Relaxed structures: I4/mmm KrF2(101) on R-3m KNdS2(10-14)

5 cells of KrF2(101) on 2 of KNdS2(10-14), with [11-1] along [1-210]; the film is strained by −0.2% and −4.5% in the plane and +5.2% along its normal. The learned potential PET-MAD placed the film on the substrate, for up to three pairs of terminations. DFT then relaxed up to 6 Å on each side of the interface, with the rest of the substrate held and the rest of the film rigid, and the same atoms of each slab alone.

The strained slab of I4/mmm KrF2(101) alone (60 F and 30 Kr atoms), relaxed in r2SCAN+rVV10:
90
Lattice="4.1721 0 0 0 17.4747 0 0 0 34.56" pbc="T T F"
F 2.958 13.235 7.249
F 3.758 2.761 7.289
F 2.127 6.222 7.286
F 0.47 9.708 7.262
F 1.295 16.741 7.256
Kr 2.659 0.001 8.347
Kr 1.83 10.463 8.343
Kr 0.154 13.982 8.33
Kr 0.953 3.504 8.374
Kr 3.483 6.98 8.368
F 4.042 0.731 9.43
F 2.334 4.246 9.45
F 0.688 7.732 9.449
F 3.208 11.22 9.418
F 1.535 14.723 9.411
F 1.705 1.77 10.949
F 0.893 12.247 10.933
F 0.042 5.258 10.963
F 2.55 8.74 10.951
F 3.383 15.733 10.957
Kr 3.072 2.509 12.048
Kr 1.405 6.004 12.05
Kr 3.911 9.493 12.048
Kr 2.248 12.993 12.039
Kr 0.576 16.481 12.051
F 0.262 3.255 13.144
F 2.765 6.75 13.144
F 1.097 10.244 13.144
F 3.6 13.739 13.144
F 1.931 17.234 13.144
F 4.066 0.611 14.615
F 2.397 4.106 14.615
F 0.728 7.601 14.615
F 3.231 11.096 14.615
F 1.562 14.591 14.615
Kr 1.224 1.445 15.664
Kr 3.727 4.94 15.664
Kr 2.058 8.435 15.664
Kr 0.389 11.93 15.664
Kr 2.892 15.425 15.664
F 2.584 2.286 16.734
F 0.915 5.781 16.734
F 3.418 9.276 16.734
F 1.749 12.771 16.734
F 0.08 16.265 16.734
F 0.546 3.138 18.205
F 3.05 6.632 18.205
F 1.381 10.127 18.205
F 3.884 13.622 18.205
F 2.215 17.117 18.205
Kr 3.545 0.476 19.254
Kr 1.876 3.971 19.254
Kr 0.207 7.466 19.254
Kr 2.711 10.961 19.254
Kr 1.042 14.456 19.254
F 0.733 1.317 20.324
F 3.236 4.812 20.324
F 1.567 8.307 20.324
F 4.071 11.802 20.324
F 2.402 15.297 20.324
F 2.868 2.169 21.795
F 1.199 5.664 21.795
F 3.702 9.159 21.795
F 2.034 12.653 21.795
F 0.365 16.148 21.795
Kr 0.059 2.964 22.847
Kr 2.562 6.459 22.847
Kr 0.894 9.954 22.847
Kr 3.397 13.448 22.847
Kr 1.728 16.943 22.847
F 3.114 0.246 23.904
F 1.445 3.741 23.904
F 3.949 7.236 23.904
F 2.28 10.731 23.904
F 0.611 14.226 23.904
F 0.848 1.3 25.536
F 3.351 4.795 25.536
F 1.682 8.29 25.536
F 0.013 11.785 25.536
F 2.517 15.28 25.536
Kr 2.212 2.085 26.6
Kr 0.543 5.58 26.6
Kr 3.046 9.075 26.6
Kr 1.377 12.57 26.6
Kr 3.881 16.065 26.6
F 3.58 2.861 27.664
F 1.912 6.356 27.664
F 0.243 9.851 27.664
F 2.746 13.346 27.664
F 1.077 16.841 27.664
